Relaxed structures: P-4m2 HgCdTe2(100) [zincblende (110)] on Pnma Bi2S3(100)

3 cells of HgCdTe2(100) on 2 of Bi2S3(100), with [011] along [010]; the film is strained by −0.5% and −1.9% in the plane and +1.2% along its normal. The learned potential PET-MAD placed the film on the substrate, for up to three pairs of terminations. DFT then relaxed up to 6 Å on each side of the interface, with the rest of the substrate held and the rest of the film rigid, and the same atoms of each slab alone.

The interface (32 Bi, 15 Cd, 15 Hg, 48 S and 30 Te atoms), relaxed in r2SCAN+rVV10:
140
Lattice="7.9724 0 0 0 11.1017 0 0 0 60.48" pbc="T T F"
S 0.989 2.112 7.347
S 4.975 2.112 7.347
Bi 2.981 0.486 8.105
Bi 6.967 0.486 8.105
S 2.98 5.05 8.304
S 6.966 5.05 8.304
S 0.99 9.658 9.325
S 4.976 9.658 9.325
Bi 0.987 3.841 9.518
Bi 4.973 3.841 9.518
Bi 2.984 7.551 10.093
Bi 6.97 7.551 10.093
S 2.982 1.465 10.449
S 6.968 1.465 10.449
S 0.989 6.193 11.274
S 4.975 6.193 11.274
Bi 0.99 10.809 11.679
Bi 4.976 10.809 11.679
S 2.984 9.006 12.324
S 6.97 9.006 12.324
S 0.997 3.408 13.138
S 4.983 3.408 13.138
Bi 2.99 5.189 13.751
Bi 6.976 5.189 13.751
S 2.99 0.631 14.188
S 6.976 0.631 14.188
S 0.997 6.979 15.02
S 4.983 6.979 15.02
Bi 0.997 1.936 15.411
Bi 4.983 1.936 15.411
Bi 2.99 9.166 15.742
Bi 6.976 9.166 15.742
S 2.99 4.123 16.133
S 6.976 4.123 16.133
S 0.997 10.471 16.965
S 4.983 10.471 16.965
Bi 0.997 5.913 17.402
Bi 4.983 5.913 17.402
S 2.99 7.694 18.015
S 6.976 7.694 18.015
S 0.997 2.143 18.828
S 4.983 2.143 18.828
Bi 2.99 0.362 19.441
Bi 6.976 0.362 19.441
S 2.99 4.92 19.878
S 6.976 4.92 19.878
S 0.997 9.674 20.709
S 4.983 9.674 20.709
Bi 0.997 3.615 21.101
Bi 4.983 3.615 21.101
Bi 2.99 7.487 21.432
Bi 6.976 7.487 21.432
S 2.99 1.428 21.823
S 6.976 1.428 21.823
S 0.997 6.182 22.655
S 4.983 6.182 22.655
Bi 0.997 10.739 23.091
Bi 4.983 10.739 23.091
S 2.99 8.958 23.705
S 6.976 8.958 23.705
S 5.034 3.443 24.509
S 1.02 3.47 24.514
Bi 3.055 5.283 25.153
Bi 7.009 5.265 25.18
S 3.019 0.682 25.524
S 7.014 0.638 25.555
S 1.04 6.964 26.37
S 5.004 7.029 26.41
Bi 1.042 2.022 26.739
Bi 4.997 1.994 26.724
Bi 3.018 9.314 27.192
Bi 7.011 9.451 27.221
S 3.044 4.093 27.512
S 7.002 4.109 27.543
S 1.05 10.608 28.464
S 4.991 10.554 28.463
Bi 1.066 5.915 28.703
Bi 4.945 6.045 28.841
S 7.073 7.594 29.408
S 2.951 7.748 29.377
Te 2.016 3.015 31.578
Te 7.114 10.597 31.656
Te 4.715 6.454 32.14
Cd 7.139 7.863 32.109
Cd 1.655 0.345 32.339
Cd 4.416 3.776 32.694
Hg 0.919 3.791 34.072
Te 0.639 6.63 34.179
Te 3.359 10.351 34.236
Hg 6.143 11.036 34.171
Hg 3.267 7.532 34.308
Te 6.218 2.782 34.46
Cd 2.047 0.11 36.572
Te 2.042 2.912 36.578
Cd 4.704 3.811 36.572
Te 4.699 6.612 36.578
Cd 7.362 7.511 36.572
Te 7.357 10.313 36.578
Hg 6.047 0.133 38.912
Te 6.018 2.949 38.905
Hg 0.732 3.833 38.912
Te 0.703 6.649 38.905
Hg 3.39 7.534 38.912
Te 3.36 10.35 38.905
Cd 2.047 0.11 41.239
Te 2.042 2.912 41.244
Cd 4.704 3.811 41.239
Te 4.699 6.612 41.244
Cd 7.362 7.511 41.239
Te 7.357 10.313 41.244
Hg 6.047 0.133 43.579
Te 6.018 2.949 43.572
Hg 0.732 3.833 43.579
Te 0.703 6.649 43.572
Hg 3.39 7.534 43.579
Te 3.36 10.35 43.572
Cd 2.047 0.11 45.905
Te 2.042 2.912 45.911
Cd 4.704 3.811 45.905
Te 4.699 6.612 45.911
Cd 7.362 7.511 45.905
Te 7.357 10.313 45.911
Hg 6.047 0.133 48.245
Te 6.018 2.949 48.238
Hg 0.732 3.833 48.245
Te 0.703 6.649 48.238
Hg 3.39 7.534 48.245
Te 3.36 10.35 48.238
Te 2.095 2.903 50.542
Te 4.752 6.604 50.542
Te 7.41 10.305 50.542
Cd 2.127 0.082 50.653
Cd 4.785 3.783 50.653
Cd 7.442 7.483 50.653
Hg 5.652 0.398 52.31
Hg 0.337 4.098 52.31
Hg 2.994 7.799 52.31
Te 5.894 3.034 53.135
Te 0.579 6.734 53.135
Te 3.236 10.435 53.135

The strained slab of P-4m2 HgCdTe2(100) [zincblende (110)] alone (15 Cd, 15 Hg and 30 Te atoms), relaxed in r2SCAN+rVV10:
60
Lattice="7.9724 0 0 0 11.1017 0 0 0 34.56" pbc="T T F"
Te 1.925 3.007 6.543
Te 4.582 6.707 6.543
Te 7.24 10.408 6.543
Cd 1.687 0.37 7.39
Cd 4.344 4.071 7.39
Cd 7.002 7.771 7.39
Hg 6.153 0.034 9.008
Hg 0.838 3.735 9.008
Hg 3.496 7.435 9.008
Te 6.078 2.885 9.186
Te 0.763 6.586 9.186
Te 3.421 10.287 9.186
Cd 2.049 0.111 11.454
Te 2.044 2.913 11.46
Cd 4.706 3.812 11.454
Te 4.701 6.613 11.46
Cd 7.364 7.512 11.454
Te 7.359 10.314 11.46
Hg 6.049 0.134 13.794
Te 6.02 2.95 13.787
Hg 0.734 3.834 13.794
Te 0.705 6.651 13.787
Hg 3.392 7.535 13.794
Te 3.362 10.351 13.787
Cd 2.049 0.111 16.121
Te 2.044 2.913 16.126
Cd 4.706 3.812 16.121
Te 4.701 6.613 16.126
Cd 7.364 7.512 16.121
Te 7.359 10.314 16.126
Hg 6.049 0.134 18.461
Te 6.02 2.95 18.454
Hg 0.734 3.834 18.461
Te 0.705 6.651 18.454
Hg 3.392 7.535 18.461
Te 3.362 10.351 18.454
Cd 2.049 0.111 20.787
Te 2.044 2.913 20.793
Cd 4.706 3.812 20.787
Te 4.701 6.613 20.793
Cd 7.364 7.512 20.787
Te 7.359 10.314 20.793
Hg 6.049 0.134 23.127
Te 6.02 2.95 23.12
Hg 0.734 3.834 23.127
Te 0.705 6.651 23.12
Hg 3.392 7.535 23.127
Te 3.362 10.351 23.12
Te 2.097 2.904 25.424
Te 4.754 6.605 25.424
Te 7.412 10.306 25.424
Cd 2.129 0.083 25.535
Cd 4.787 3.784 25.535
Cd 7.444 7.484 25.535
Hg 5.654 0.399 27.192
Hg 0.339 4.1 27.192
Hg 2.996 7.8 27.192
Te 5.896 3.035 28.017
Te 0.581 6.735 28.017
Te 3.238 10.436 28.017

The interface (32 Bi, 15 Cd, 15 Hg, 48 S and 30 Te atoms), relaxed in r2SCAN+rVV10:
140
Lattice="7.9724 0 0 0 11.1017 0 0 0 60.48" pbc="T T F"
S 0.989 2.112 7.311
S 4.975 2.112 7.311
Bi 2.981 0.486 8.069
Bi 6.967 0.486 8.069
S 2.98 5.05 8.269
S 6.966 5.05 8.269
S 0.99 9.658 9.289
S 4.976 9.658 9.289
Bi 0.987 3.841 9.483
Bi 4.973 3.841 9.483
Bi 2.984 7.551 10.057
Bi 6.97 7.551 10.057
S 2.982 1.465 10.413
S 6.968 1.465 10.413
S 0.989 6.193 11.238
S 4.975 6.193 11.238
Bi 0.99 10.809 11.644
Bi 4.976 10.809 11.644
S 2.984 9.006 12.288
S 6.97 9.006 12.288
S 0.997 3.408 13.102
S 4.983 3.408 13.102
Bi 2.99 5.189 13.716
Bi 6.976 5.189 13.716
S 2.99 0.631 14.152
S 6.976 0.631 14.152
S 0.997 6.979 14.984
S 4.983 6.979 14.984
Bi 0.997 1.936 15.375
Bi 4.983 1.936 15.375
Bi 2.99 9.166 15.707
Bi 6.976 9.166 15.707
S 2.99 4.123 16.098
S 6.976 4.123 16.098
S 0.997 10.471 16.929
S 4.983 10.471 16.929
Bi 0.997 5.913 17.366
Bi 4.983 5.913 17.366
S 2.99 7.694 17.979
S 6.976 7.694 17.979
S 0.997 2.143 18.792
S 4.983 2.143 18.792
Bi 2.99 0.362 19.405
Bi 6.976 0.362 19.405
S 2.99 4.92 19.842
S 6.976 4.92 19.842
S 0.997 9.674 20.674
S 4.983 9.674 20.674
Bi 0.997 3.615 21.065
Bi 4.983 3.615 21.065
Bi 2.99 7.487 21.396
Bi 6.976 7.487 21.396
S 2.99 1.428 21.787
S 6.976 1.428 21.787
S 0.997 6.182 22.619
S 4.983 6.182 22.619
Bi 0.997 10.739 23.056
Bi 4.983 10.739 23.056
S 2.99 8.958 23.669
S 6.976 8.958 23.669
S 1.021 3.447 24.451
S 4.992 3.454 24.492
Bi 3.017 5.268 25.112
Bi 6.984 5.255 25.114
S 3.031 0.624 25.528
S 6.97 0.669 25.506
S 5 7.006 26.312
S 1.014 7.028 26.352
Bi 1.014 2.003 26.671
Bi 4.997 1.981 26.717
Bi 6.982 9.356 27.203
Bi 3.02 9.371 27.274
S 2.977 4.118 27.481
S 7.017 4.107 27.485
S 1.006 10.61 28.426
S 5.016 10.596 28.489
Bi 0.998 6.01 28.683
Bi 5.005 5.988 28.692
S 6.951 7.699 29.339
S 3.039 7.637 29.451
Te 3.68 1.677 31.599
Te 6.472 5.229 31.835
Te 0.859 9.187 31.799
Hg 3.341 10.14 32.428
Hg 6.078 2.568 32.563
Hg 0.859 6.586 32.607
Cd 2.607 2.408 34.089
Cd 5.195 6.16 34.16
Te 2.534 5.23 34.324
Te 5.083 8.977 34.258
Cd 7.755 9.86 34.259
Te 7.878 1.558 34.367
Te 3.762 1.605 36.585
Hg 6.449 2.489 36.592
Te 6.419 5.306 36.585
Hg 1.134 6.19 36.592
Te 1.104 9.006 36.585
Hg 3.791 9.89 36.592
Te 7.758 1.568 38.924
Cd 2.448 2.467 38.918
Te 2.443 5.268 38.924
Cd 5.106 6.167 38.918
Te 5.101 8.969 38.924
Cd 7.763 9.868 38.918
Te 3.762 1.605 41.251
Hg 6.449 2.489 41.258
Te 6.419 5.306 41.251
Hg 1.134 6.19 41.258
Te 1.104 9.006 41.251
Hg 3.791 9.89 41.258
Te 7.758 1.568 43.59
Cd 2.448 2.467 43.585
Te 2.443 5.268 43.59
Cd 5.106 6.167 43.585
Te 5.101 8.969 43.59
Cd 7.763 9.868 43.585
Te 3.762 1.605 45.918
Hg 6.449 2.489 45.925
Te 6.419 5.306 45.918
Hg 1.134 6.19 45.925
Te 1.104 9.006 45.918
Hg 3.791 9.89 45.925
Te 7.758 1.568 48.257
Cd 2.448 2.467 48.251
Te 2.443 5.268 48.257
Cd 5.106 6.167 48.251
Te 5.101 8.969 48.257
Cd 7.763 9.868 48.251
Te 3.82 1.541 50.522
Te 6.477 5.242 50.522
Te 1.162 8.943 50.522
Hg 6.55 2.392 50.707
Hg 1.235 6.093 50.707
Hg 3.893 9.793 50.707
Cd 2.087 2.726 52.319
Cd 4.744 6.426 52.319
Cd 7.402 10.127 52.319
Te 7.641 1.66 53.169
Te 2.326 5.361 53.169
Te 4.984 9.062 53.169

The strained slab of P-4m2 HgCdTe2(100) [zincblende (110)] alone (15 Cd, 15 Hg and 30 Te atoms), relaxed in r2SCAN+rVV10:
60
Lattice="7.9724 0 0 0 11.1017 0 0 0 34.56" pbc="T T F"
Te 3.662 1.661 6.561
Te 6.319 5.361 6.561
Te 1.004 9.062 6.561
Hg 6.057 2.74 7.4
Hg 0.742 6.441 7.4
Hg 3.399 10.142 7.4
Cd 2.534 2.432 9.006
Cd 5.191 6.132 9.006
Cd 7.848 9.833 9.006
Te 7.821 1.55 9.161
Te 2.506 5.25 9.161
Te 5.163 8.951 9.161
Te 3.763 1.597 11.432
Hg 6.45 2.481 11.439
Te 6.42 5.297 11.432
Hg 1.135 6.181 11.439
Te 1.106 8.998 11.432
Hg 3.793 9.882 11.439
Te 7.759 1.559 13.771
Cd 2.449 2.458 13.766
Te 2.444 5.26 13.771
Cd 5.107 6.159 13.766
Te 5.102 8.96 13.771
Cd 7.764 9.859 13.766
Te 3.763 1.597 16.099
Hg 6.45 2.481 16.105
Te 6.42 5.297 16.099
Hg 1.135 6.181 16.105
Te 1.106 8.998 16.099
Hg 3.793 9.882 16.105
Te 7.759 1.559 18.437
Cd 2.449 2.458 18.432
Te 2.444 5.26 18.437
Cd 5.107 6.159 18.432
Te 5.102 8.96 18.437
Cd 7.764 9.859 18.432
Te 3.763 1.597 20.765
Hg 6.45 2.481 20.772
Te 6.42 5.297 20.765
Hg 1.135 6.181 20.772
Te 1.106 8.998 20.765
Hg 3.793 9.882 20.772
Te 7.759 1.559 23.104
Cd 2.449 2.458 23.099
Te 2.444 5.26 23.104
Cd 5.107 6.159 23.099
Te 5.102 8.96 23.104
Cd 7.764 9.859 23.099
Te 3.821 1.533 25.369
Te 6.479 5.233 25.369
Te 1.164 8.934 25.369
Hg 6.551 2.384 25.555
Hg 1.236 6.084 25.555
Hg 3.894 9.785 25.555
Cd 2.088 2.717 27.166
Cd 4.745 6.418 27.166
Cd 7.403 10.118 27.166
Te 7.642 1.652 28.017
Te 2.327 5.352 28.017
Te 4.985 9.053 28.017
